Relaxed surfaces of HgF2SO3 (P21/c)

Miller indices refer to the conventional cell with roughly a = 10.2 Å, b = 4.3 Å, c = 8.5 Å, beta = 95.0°. A slab's termination, or an adsorbate's site, needn't be the most stable one. Unless it was free, the lattice is the bulk crystal's, which may come from another functional.

A (100) slab (16 F, 8 Hg, 24 O and 8 S atoms), relaxed in r2SCAN+rVV10:
56
Lattice="4.4658 0 0 0 8.6159 0 0 0 32.1718" pbc="T T F"
F 2.92 2.787 7.21
F 3.778 7.095 7.21
O 4.446 1.499 8.47
S 3.722 2.751 8.536
O 0.076 3.942 8.471
O 2.253 5.807 8.47
S 2.977 7.059 8.536
O 2.157 8.25 8.471
O 2.695 2.774 9.575
O 4.004 7.082 9.575
Hg 0.91 0.38 10.318
Hg 1.323 4.688 10.318
F 3.036 0.486 11.283
F 0.799 2.458 11.348
F 3.663 4.794 11.283
F 1.433 6.766 11.348
Hg 3.152 2.573 12.313
Hg 3.546 6.881 12.313
O 0.464 0.168 13.052
O 1.769 4.476 13.052
S 1.488 0.204 14.094
O 2.219 1.453 14.137
S 0.745 4.512 14.094
O 0.014 5.761 14.137
O 4.398 3.318 14.185
O 2.301 7.626 14.185
F 0.681 0.204 15.416
F 1.552 4.511 15.416
F 2.914 2.32 16.756
F 3.785 6.628 16.756
O 4.452 1.07 18.035
O 0.068 3.513 17.987
O 2.247 5.378 18.035
O 2.165 7.821 17.987
S 3.72 2.319 18.078
S 2.978 6.627 18.078
O 2.697 2.355 19.12
O 4.002 6.663 19.12
Hg 1.313 4.258 19.859
Hg 0.919 8.566 19.859
F 3.032 0.065 20.824
F 3.666 4.373 20.824
F 0.803 2.037 20.888
F 1.43 6.345 20.888
Hg 3.143 2.143 21.854
Hg 3.556 6.451 21.854
O 1.771 4.057 22.596
O 0.462 8.365 22.596
S 0.744 4.08 23.635
S 1.489 8.388 23.635
O 2.213 1.024 23.701
O 4.39 2.889 23.701
O 0.02 5.332 23.701
O 2.309 7.197 23.701
F 1.545 4.044 24.962
F 0.687 8.352 24.962

A (20-1) slab (24 F, 12 Hg, 36 O and 12 S atoms), relaxed in r2SCAN+rVV10:
84
Lattice="4.4658 0 0 0 19.2666 0 0 0 29.2262" pbc="T T F"
F 1.482 12.868 7.127
O 4.454 14.585 7.736
S 0.727 13.488 8.334
F 2.873 17.957 8.722
O 4.408 12.41 8.872
O 4.234 1.285 8.967
O 2.627 3.073 9.214
O 1.803 13.917 9.235
Hg 3.022 15.873 9.151
F 0.68 9.124 9.284
Hg 0.905 18.801 9.605
S 3.257 1.974 9.848
O 2.252 10.787 9.837
F 0.734 16.517 9.85
S 1.471 9.738 10.465
O 2.421 1.04 10.595
F 4.165 2.565 10.982
O 2.233 8.637 11.003
Hg 3.573 12.211 11.148
F 3.647 14.481 11.07
F 1.541 5.369 11.361
O 0.434 10.227 11.375
O 2.692 17.095 11.556
O 4.43 7.033 11.911
F 1.423 12.825 11.929
Hg 1.284 15.116 11.936
O 0.04 18.697 11.856
S 3.723 17.643 12.441
S 0.761 5.996 12.536
O 0.007 4.894 13.092
F 3.027 10.803 13.134
Hg 3.142 8.506 13.196
O 0.022 16.63 13.151
O 1.799 6.497 13.439
F 0.662 1.68 13.455
F 2.911 18.328 13.566
O 4.031 13.389 13.703
O 2.269 3.324 13.978
F 0.811 9.092 14.014
Hg 0.92 11.388 13.978
O 2.263 15.015 14.052
S 1.461 2.307 14.616
S 3.005 13.906 14.61
O 2.203 1.198 15.174
Hg 3.546 4.825 15.248
F 3.655 7.122 15.212
O 2.197 12.889 15.249
O 0.434 2.825 15.523
F 1.555 17.152 15.661
O 2.667 9.716 15.787
F 3.804 14.533 15.771
Hg 1.324 7.707 16.03
F 1.438 5.41 16.092
O 4.459 11.319 16.134
O 4.444 18.85 16.075
S 3.705 10.217 16.69
S 0.743 17.837 16.786
Hg 3.181 1.097 17.29
F 3.043 3.388 17.297
O 0.036 9.18 17.315
O 4.426 16.782 17.37
O 1.774 18.385 17.67
O 4.032 5.986 17.851
F 2.925 10.844 17.866
Hg 0.893 4.002 18.078
F 0.818 1.732 18.156
O 2.233 7.577 18.224
F 0.301 13.649 18.244
O 2.045 15.173 18.632
S 2.994 6.475 18.761
O 2.214 5.426 19.389
S 1.208 14.239 19.378
F 3.732 18.962 19.377
Hg 3.56 16.679 19.621
F 3.786 7.09 19.942
O 2.662 2.296 19.991
O 1.838 13.14 20.012
Hg 1.444 0.34 20.075
O 0.232 14.929 20.259
O 0.058 3.804 20.354
F 1.593 17.523 20.504
S 3.738 2.726 20.893
O 0.012 1.629 21.49
F 2.984 3.345 22.099

A (100) slab (24 F, 12 Hg, 36 O and 12 S atoms), relaxed in r2SCAN+rVV10 with the first 32 atoms held:
84
Lattice="4.4658 0 0 0 8.6159 0 0 0 41.8885" pbc="T T F"
F 0.702 0.183 15.385
F 1.531 4.491 15.385
F 2.935 2.34 16.787
F 3.764 6.648 16.787
O 4.419 1.066 18.081
S 3.704 2.312 18.115
O 0.066 3.491 18.056
O 2.28 5.374 18.081
S 2.995 6.62 18.115
O 2.167 7.799 18.056
O 2.672 2.355 19.136
O 4.027 6.663 19.136
Hg 1.317 4.211 19.892
Hg 0.916 8.519 19.892
F 3.01 0.011 20.922
F 3.688 4.319 20.922
F 0.778 1.917 20.967
F 1.455 6.225 20.967
Hg 3.149 2.025 21.996
Hg 3.55 6.333 21.996
O 1.794 3.881 22.753
O 0.439 8.189 22.753
O 2.186 0.862 23.807
O 4.4 2.745 23.832
S 0.762 3.924 23.774
O 0.047 5.17 23.807
O 2.299 7.053 23.832
S 1.471 8.232 23.774
F 1.531 3.896 25.102
F 0.702 8.204 25.102
F 2.935 1.745 26.503
F 3.764 6.053 26.503
F 2.92 2.786 7.187
F 3.779 7.094 7.187
O 4.446 1.497 8.445
O 0.077 3.94 8.447
O 2.253 5.805 8.445
O 2.156 8.248 8.447
S 3.723 2.749 8.513
S 2.976 7.057 8.513
O 2.696 2.772 9.552
O 4.002 7.08 9.552
Hg 0.912 0.379 10.294
Hg 1.321 4.687 10.294
F 3.039 0.487 11.258
F 0.8 2.458 11.319
F 3.659 4.795 11.258
F 1.433 6.765 11.319
Hg 3.146 2.575 12.281
Hg 3.553 6.883 12.281
O 0.479 0.169 13.021
O 1.754 4.477 13.021
S 1.504 0.199 14.062
O 2.232 1.449 14.116
O 4.38 3.312 14.146
S 0.729 4.507 14.062
O 0.001 5.757 14.116
O 2.319 7.62 14.146
O 0.086 2.924 27.743
O 2.147 7.232 27.743
O 4.465 0.479 27.773
S 3.737 1.729 27.826
O 2.234 4.787 27.773
S 2.962 6.037 27.826
O 2.712 1.759 28.867
O 3.987 6.067 28.867
Hg 1.32 3.661 29.607
Hg 0.913 7.969 29.607
F 0.806 1.441 30.631
F 3.666 3.779 30.569
F 1.427 5.749 30.631
F 3.032 8.087 30.569
Hg 3.144 1.549 31.595
Hg 3.554 5.857 31.595
O 1.769 3.464 32.336
O 0.464 7.772 32.336
O 2.213 0.431 33.444
O 4.389 2.296 33.442
S 0.743 3.487 33.376
O 0.02 4.739 33.444
O 2.31 6.604 33.442
S 1.49 7.795 33.376
F 1.546 3.45 34.701
F 0.687 7.758 34.701
